Relaxed structures: Fm-3m ScSe(100) on Fm-3m Rb2S(111)

5 cells of ScSe(100) on 3 of Rb2S(111), with [001] along [10-1]; the film is strained by +4.0% and +0.1% in the plane and −0.4% along its normal. The learned potential PET-MAD placed the film on the substrate, for up to three pairs of terminations. DFT then relaxed up to 6 Å on each side of the interface, with the rest of the substrate held and the rest of the film rigid, and the same atoms of each slab alone.

The interface (30 Rb, 15 S, 25 Sc and 25 Se atoms), relaxed in r2SCAN+rVV10:
95
Lattice="5.4566 0 0 -2.7283 14.1768 0 0 0 48" pbc="T T F"
Rb 2.728 1.581 6.749
Rb 0 6.307 6.749
Rb 2.728 11.033 6.749
S 0.002 3.163 7.914
S 2.73 7.889 7.914
S 0.002 12.615 7.914
Rb 0.002 0.004 9.072
Rb 2.73 4.73 9.072
Rb 0.002 9.455 9.072
Rb 0 3.15 11.294
Rb 2.728 7.876 11.294
Rb 0 12.602 11.294
S 0 0 12.408
S 2.728 4.726 12.408
S 0 9.451 12.408
Rb 2.728 1.575 13.522
Rb 0 6.301 13.522
Rb 2.728 11.026 13.522
Rb 0 0 15.75
Rb 2.728 4.726 15.75
Rb 0 9.451 15.75
S 2.728 1.575 16.864
S 0 6.301 16.864
S 2.728 11.026 16.864
Rb 0 3.15 17.977
Rb 2.728 7.876 17.977
Rb 0 12.602 17.977
Rb 2.728 1.575 20.205
Rb 0 6.301 20.205
Rb 2.728 11.026 20.205
S 0 3.15 21.319
S 2.728 7.876 21.319
S 0 12.602 21.319
Rb 5.442 0.002 22.428
Rb -0.003 9.447 22.443
Rb 2.736 4.729 22.462
Rb 0.018 3.164 24.687
Rb 2.711 7.883 24.695
Rb -0.055 12.593 24.655
S 5.396 0.005 25.759
S 2.773 4.727 25.846
S -0.041 9.457 25.789
Rb 2.714 1.556 26.81
Rb 0.01 6.303 26.894
Rb 2.651 11.059 26.866
Se 3.703 1.914 30.13
Se 0.952 4.758 30.107
Se 3.755 7.584 30.086
Se 1.071 10.445 30.115
Se -1.69 13.235 30.096
Sc 3.669 4.75 30.441
Sc 0.965 1.889 30.499
Sc 1.031 7.65 30.503
Sc -1.646 10.384 30.512
Sc 1.039 13.265 30.485
Sc 3.728 1.911 32.899
Sc 0.994 4.752 32.882
Sc 3.741 7.598 32.877
Sc 1.03 10.403 32.892
Sc -1.709 13.27 32.883
Se 3.724 4.755 33.048
Se 1.001 1.922 33.074
Se 1.013 7.578 33.076
Se -1.701 10.432 33.081
Se 1.018 13.249 33.068
Sc 1.01 1.919 35.723
Se 3.738 1.919 35.723
Se 1.01 4.754 35.723
Sc 3.738 4.754 35.723
Sc 1.01 7.59 35.723
Se 3.738 7.59 35.723
Sc -1.719 10.425 35.723
Se 1.01 10.425 35.723
Se -1.719 13.26 35.723
Sc 1.01 13.26 35.723
Se 1.007 1.912 38.359
Se 3.735 4.747 38.359
Se 1.007 7.583 38.359
Se -1.722 10.418 38.359
Se 1.007 13.253 38.359
Sc 3.737 1.914 38.479
Sc 1.008 4.749 38.479
Sc 3.737 7.584 38.479
Sc 1.008 10.42 38.479
Sc -1.72 13.255 38.479
Sc 1.006 1.916 40.917
Sc 3.734 4.752 40.917
Sc 1.006 7.587 40.917
Sc -1.722 10.422 40.917
Sc 1.006 13.258 40.917
Se 3.734 1.915 41.251
Se 1.006 4.751 41.251
Se 3.734 7.586 41.251
Se 1.006 10.422 41.251
Se -1.722 13.257 41.251

The strained slab of Fm-3m ScSe(100) alone (25 Sc and 25 Se atoms), relaxed in r2SCAN+rVV10:
50
Lattice="5.4566 0 0 -2.7283 14.1768 0 0 0 25.6" pbc="T T F"
Se 3.737 1.931 7.183
Se 1.009 4.763 7.185
Se 3.737 7.598 7.182
Se 1.009 10.437 7.184
Se -1.719 13.267 7.184
Sc 1.009 1.924 7.581
Sc 3.737 4.766 7.58
Sc 1.009 7.603 7.581
Sc -1.72 10.429 7.58
Sc 1.009 13.276 7.581
Sc 3.738 1.922 9.97
Sc 1.01 4.769 9.971
Sc 3.738 7.602 9.97
Sc 1.01 10.428 9.97
Sc -1.719 13.279 9.97
Se 1.01 1.934 10.158
Se 3.738 4.763 10.157
Se 1.01 7.599 10.158
Se -1.718 10.44 10.157
Se 1.01 13.266 10.158
Sc 1.011 1.935 12.81
Se 3.74 1.935 12.81
Se 1.011 4.771 12.81
Sc 3.74 4.771 12.81
Sc 1.011 7.606 12.81
Se 3.74 7.606 12.81
Sc -1.717 10.441 12.81
Se 1.012 10.441 12.81
Se -1.717 13.277 12.81
Sc 1.011 13.277 12.81
Se 1.008 1.928 15.446
Se 3.737 4.764 15.446
Se 1.008 7.599 15.446
Se -1.72 10.434 15.446
Se 1.008 13.27 15.446
Sc 3.738 1.93 15.566
Sc 1.01 4.766 15.566
Sc 3.739 7.601 15.566
Sc 1.01 10.436 15.566
Sc -1.718 13.272 15.566
Sc 1.008 1.933 18.004
Sc 3.736 4.768 18.004
Sc 1.008 7.603 18.004
Sc -1.72 10.439 18.004
Sc 1.008 13.274 18.004
Se 3.736 1.932 18.337
Se 1.008 4.767 18.337
Se 3.736 7.603 18.337
Se 1.008 10.438 18.337
Se -1.721 13.274 18.337
